Relaxed structures: Im-3m Nb(100) on P21/c GeS2(001)

10 cells of Nb(100) on 1 of GeS2(001), with [001] along [100]; the film is strained by +1.9% and −2.1% in the plane and +0.3% along its normal. The learned potential PET-MAD placed the film on the substrate, for up to three pairs of terminations. DFT then relaxed up to 6 Å on each side of the interface, with the rest of the substrate held and the rest of the film rigid, and the same atoms of each slab alone.

The interface (Ge32Nb70S64), relaxed in r2SCAN+rVV10:
166
Lattice="6.7167 0 0 0 16.1174 0 0 0 46.08" pbc="T T F"
S 4.19 5.237 7.133
S 0.811 5.28 7.141
S 2.165 1.76 7.288
S 5.541 8.606 7.415
S 1.497 14.319 7.492
S 4.841 12.149 7.567
S 4.791 15.656 8.406
Ge 2.595 16.022 8.441
Ge 2.499 5.55 8.54
Ge 5.955 10.474 8.546
S 1.433 10.85 8.478
Ge 5.853 4.895 8.557
Ge 1.462 12.935 9.224
Ge 4.803 13.602 9.243
Ge 1.343 2.411 9.264
S 5.87 2.808 9.319
S 2.524 7.586 9.438
Ge 4.719 7.967 9.396
S 2.47 4.095 10.204
S 5.807 6.244 10.32
S 1.758 0.553 10.413
S 5.147 9.828 10.533
S 3.112 13.293 10.65
S 6.496 13.305 10.633
S 0.726 2.716 12.946
S 4.127 2.712 12.926
S 2.064 6.241 13.02
S 1.42 9.818 13.219
S 5.468 15.525 13.203
S 4.747 11.985 13.378
S 4.699 8.467 14.109
Ge 2.501 8.097 14.162
Ge 2.426 2.441 14.331
S 1.357 13.26 14.262
Ge 5.881 13.653 14.34
Ge 5.768 3.103 14.363
Ge 1.264 5.595 15.006
Ge 4.718 10.5 15.015
Ge 1.376 11.161 14.983
S 5.787 5.201 15.085
Ge 4.643 0.039 15.185
S 2.446 0.409 15.238
S 2.397 3.926 15.969
S 5.724 1.759 16.128
S 1.676 7.466 16.144
S 5.081 14.3 16.326
S 3.017 10.771 16.42
S 6.418 10.775 16.401
S 1.978 1.818 18.75
S 0.641 5.343 18.675
S 4.042 5.347 18.656
S 5.383 8.651 18.932
S 1.335 14.358 18.948
S 4.662 12.191 19.107
S 4.613 15.709 19.838
Ge 2.416 16.079 19.891
S 1.271 10.916 19.991
Ge 5.683 4.956 20.093
Ge 2.341 5.618 20.061
Ge 5.795 10.523 20.069
Ge 1.178 2.464 20.736
Ge 1.291 13.015 20.713
Ge 4.633 13.676 20.745
S 5.702 2.857 20.814
Ge 4.558 8.02 20.914
S 2.36 7.65 20.967
S 2.312 4.132 21.698
S 1.59 0.592 21.873
S 5.638 6.3 21.857
S 4.995 9.876 22.056
S 2.931 13.405 22.149
S 6.332 13.402 22.13
S 1.651 6.011 24.502
Ge 1.476 15.338 24.576
S 3.879 15.586 24.749
S 6.182 2.732 24.837
S 1.883 11.313 24.823
S 5.172 11.921 25.119
S 2.598 2.8 25.184
S 3.728 8.499 25.553
Ge 1.507 7.938 25.724
Ge 0.964 4.385 25.881
Ge 0.949 1.31 26.069
Ge 4.523 14.087 26.24
Ge 3.552 10.702 26.267
Ge 0.414 11.741 26.431
S 0.39 14.12 26.478
Ge 4.556 2.689 26.559
S 5.002 4.977 27.023
S 2.069 6.285 28.26
S 5.436 9.338 28.332
S 2.276 15.948 28.297
S 5.572 16.074 28.33
S 2.242 3.168 28.402
S 2.024 9.459 28.382
Nb 0.248 4.612 28.603
S 5.457 12.681 28.572
Nb 0.587 1.54 29.049
Nb 3.739 11.04 29.11
Nb 0.524 14.375 29.098
Nb 3.952 1.588 29.154
Nb 3.923 4.787 29.185
Nb 0.375 7.766 29.221
Nb 0.375 11.04 29.171
Nb 3.909 14.396 29.175
Nb 3.729 7.839 29.266
Nb 5.53 3.082 30.835
Nb 2.134 3.095 30.933
Nb 2.053 6.239 30.916
Nb 5.463 6.263 30.893
Nb 2.073 9.467 30.95
Nb 5.432 9.485 30.943
Nb 2.119 12.725 30.852
Nb 2.156 15.989 30.89
Nb 5.527 15.965 30.916
Nb 5.483 12.726 31.038
Nb 0.442 1.442 32.521
Nb 3.804 1.44 32.538
Nb 0.417 4.651 32.545
Nb 3.778 4.669 32.517
Nb 0.405 7.871 32.534
Nb 0.455 14.341 32.542
Nb 3.763 7.896 32.564
Nb 0.424 11.107 32.551
Nb 3.759 11.114 32.561
Nb 3.778 14.339 32.55
Nb 2.092 3.05 34.185
Nb 5.451 3.05 34.185
Nb 2.092 6.274 34.185
Nb 5.451 6.274 34.185
Nb 2.092 9.498 34.185
Nb 5.451 9.498 34.185
Nb 2.092 12.721 34.185
Nb 5.451 12.721 34.185
Nb 2.092 15.944 34.185
Nb 5.451 15.944 34.185
Nb 0.414 1.439 35.849
Nb 3.772 1.439 35.849
Nb 0.414 4.663 35.849
Nb 3.772 4.663 35.849
Nb 0.414 7.886 35.849
Nb 3.772 7.886 35.849
Nb 0.414 11.11 35.849
Nb 3.772 11.11 35.849
Nb 0.414 14.333 35.849
Nb 3.772 14.333 35.849
Nb 2.091 3.048 37.511
Nb 5.449 3.048 37.511
Nb 2.091 6.271 37.511
Nb 5.449 6.271 37.511
Nb 2.091 9.495 37.511
Nb 5.449 9.495 37.511
Nb 2.091 12.718 37.511
Nb 5.449 12.718 37.511
Nb 2.091 15.942 37.511
Nb 5.449 15.942 37.511
Nb 0.409 1.434 38.984
Nb 3.768 1.434 38.984
Nb 0.409 4.657 38.984
Nb 3.768 4.657 38.984
Nb 0.409 7.881 38.984
Nb 3.768 7.881 38.984
Nb 0.409 11.104 38.984
Nb 3.768 11.104 38.984
Nb 0.409 14.328 38.984
Nb 3.768 14.328 38.984

The strained slab of Im-3m Nb(100) alone (Nb70), relaxed in r2SCAN+rVV10:
70
Lattice="6.7167 0 0 0 16.1174 0 0 0 23.04" pbc="T T F"
Nb 0.433 1.472 6.747
Nb 3.791 1.472 6.747
Nb 0.433 4.696 6.747
Nb 3.791 4.696 6.747
Nb 0.433 7.919 6.747
Nb 3.791 7.919 6.747
Nb 0.433 11.143 6.747
Nb 3.791 11.143 6.747
Nb 0.433 14.366 6.747
Nb 3.791 14.366 6.747
Nb 2.112 3.085 8.195
Nb 5.471 3.085 8.195
Nb 2.112 6.309 8.195
Nb 5.471 6.309 8.195
Nb 2.112 9.532 8.195
Nb 5.471 9.532 8.195
Nb 2.112 12.756 8.195
Nb 5.471 12.756 8.195
Nb 2.112 15.979 8.195
Nb 5.471 15.979 8.195
Nb 0.434 1.475 9.85
Nb 3.792 1.475 9.85
Nb 0.434 4.698 9.85
Nb 3.792 4.698 9.85
Nb 0.434 7.922 9.85
Nb 3.792 7.922 9.85
Nb 0.434 11.145 9.85
Nb 3.792 11.145 9.85
Nb 0.434 14.368 9.85
Nb 3.792 14.368 9.85
Nb 2.114 3.088 11.517
Nb 5.473 3.088 11.517
Nb 2.114 6.311 11.517
Nb 5.473 6.311 11.517
Nb 2.114 9.535 11.517
Nb 5.473 9.535 11.517
Nb 2.114 12.758 11.517
Nb 5.473 12.758 11.517
Nb 2.114 15.982 11.517
Nb 5.473 15.982 11.517
Nb 0.436 1.476 13.181
Nb 3.794 1.476 13.181
Nb 0.436 4.7 13.181
Nb 3.794 4.7 13.181
Nb 0.436 7.923 13.181
Nb 3.794 7.923 13.181
Nb 0.436 11.147 13.181
Nb 3.794 11.147 13.181
Nb 0.436 14.37 13.181
Nb 3.794 14.37 13.181
Nb 2.113 3.085 14.843
Nb 5.471 3.085 14.843
Nb 2.113 6.308 14.843
Nb 5.471 6.308 14.843
Nb 2.113 9.532 14.843
Nb 5.471 9.532 14.843
Nb 2.113 12.755 14.843
Nb 5.471 12.755 14.843
Nb 2.113 15.979 14.843
Nb 5.471 15.979 14.843
Nb 0.431 1.471 16.317
Nb 3.789 1.471 16.317
Nb 0.431 4.694 16.317
Nb 3.789 4.694 16.317
Nb 0.431 7.918 16.317
Nb 3.789 7.918 16.317
Nb 0.431 11.142 16.317
Nb 3.789 11.142 16.317
Nb 0.431 14.365 16.317
Nb 3.789 14.365 16.317
